Relaxed crystal structures

CaPrCo4P4 (P4/mmm), relaxed in r2SCAN:
{"group": "P4/mmm", "cell": {"a": 3.844, "c": 9.945}, "sites": [["Ca", "1a", 0, 0, 0], ["Pr", "1d", 0.5, 0.5, 0.5], ["Co", "4i", 0, 0.5, 0.2379], ["P", "2g", 0, 0, 0.3474], ["P", "2h", 0.5, 0.5, 0.1265]]}

Co17P8 (Fm-3m), relaxed in r2SCAN:
{"group": "Fm-3m", "cell": {"a": 10.317}, "sites": [["Co", "4a", 0, 0, 0], ["Co", "32f", 0.1279, 0.1279, 0.1279], ["Co", "32f", 0.3753, 0.3753, 0.3753], ["P", "24e", 0.2522, 0, 0], ["P", "8c", 0.25, 0.25, 0.25]]}

Co3P (Cmcm), relaxed in r2SCAN:
{"group": "Cmcm", "cell": {"a": 3.613, "b": 13.732, "c": 3.62}, "sites": [["Co", "4c", 0, 0.7498, 0.25], ["Co", "4c", 0, 0.5561, 0.25], ["Co", "4c", 0, 0.9395, 0.25], ["P", "4c", 0, 0.1597, 0.25]]}

Co3P (P4/nmm), relaxed in r2SCAN:
{"group": "P4/nmm", "origin": 2, "cell": {"a": 3.604, "c": 27.318}, "sites": [["Co", "2a", 0.75, 0.25, 0], ["Co", "4f", 0.75, 0.25, 0.0935], ["Co", "4f", 0.75, 0.25, 0.1871], ["Co", "4f", 0.75, 0.25, 0.281], ["Co", "4f", 0.75, 0.25, 0.3773], ["Co", "2c", 0.25, 0.25, 0.4363], ["Co", "2c", 0.25, 0.25, 0.5613], ["Co", "2b", 0.75, 0.25, 0.5], ["P", "2c", 0.25, 0.25, 0.0468], ["P", "2c", 0.25, 0.25, 0.8597], ["P", "2c", 0.25, 0.25, 0.2336], ["P", "2c", 0.25, 0.25, 0.6744]]}

Co3P (P4/nmm), relaxed in PBEsol:
{"group": "P4/nmm", "origin": 2, "cell": {"a": 3.589, "c": 27.061}, "sites": [["Co", "2a", 0.75, 0.25, 0], ["Co", "4f", 0.75, 0.25, 0.0944], ["Co", "4f", 0.75, 0.25, 0.1887], ["Co", "4f", 0.75, 0.25, 0.2831], ["Co", "4f", 0.75, 0.25, 0.3783], ["Co", "2c", 0.25, 0.25, 0.4373], ["Co", "2c", 0.25, 0.25, 0.5602], ["Co", "2b", 0.75, 0.25, 0.5], ["P", "2c", 0.25, 0.25, 0.0472], ["P", "2c", 0.25, 0.25, 0.8585], ["P", "2c", 0.25, 0.25, 0.2355], ["P", "2c", 0.25, 0.25, 0.6709]]}

Co3P (P4/nmm), relaxed in r2SCAN:
{"group": "P4/nmm", "origin": 2, "cell": {"a": 3.602, "c": 54.557}, "sites": [["Co", "2a", 0.75, 0.25, 0], ["Co", "4f", 0.75, 0.25, 0.0469], ["Co", "4f", 0.75, 0.25, 0.0937], ["Co", "4f", 0.75, 0.25, 0.1406], ["Co", "4f", 0.75, 0.25, 0.1874], ["Co", "4f", 0.75, 0.25, 0.2343], ["Co", "4f", 0.75, 0.25, 0.2811], ["Co", "4f", 0.75, 0.25, 0.3281], ["Co", "4f", 0.75, 0.25, 0.3764], ["Co", "2c", 0.25, 0.25, 0.4059], ["Co", "2c", 0.25, 0.25, 0.593], ["Co", "4f", 0.75, 0.25, 0.4379], ["Co", "2c", 0.25, 0.25, 0.4688], ["Co", "2c", 0.25, 0.25, 0.5311], ["Co", "2b", 0.75, 0.25, 0.5], ["P", "2c", 0.25, 0.25, 0.0234], ["P", "2c", 0.25, 0.25, 0.9297], ["P", "2c", 0.25, 0.25, 0.1171], ["P", "2c", 0.25, 0.25, 0.836], ["P", "2c", 0.25, 0.25, 0.2108], ["P", "2c", 0.25, 0.25, 0.7423], ["P", "2c", 0.25, 0.25, 0.3044], ["P", "2c", 0.25, 0.25, 0.6495]]}
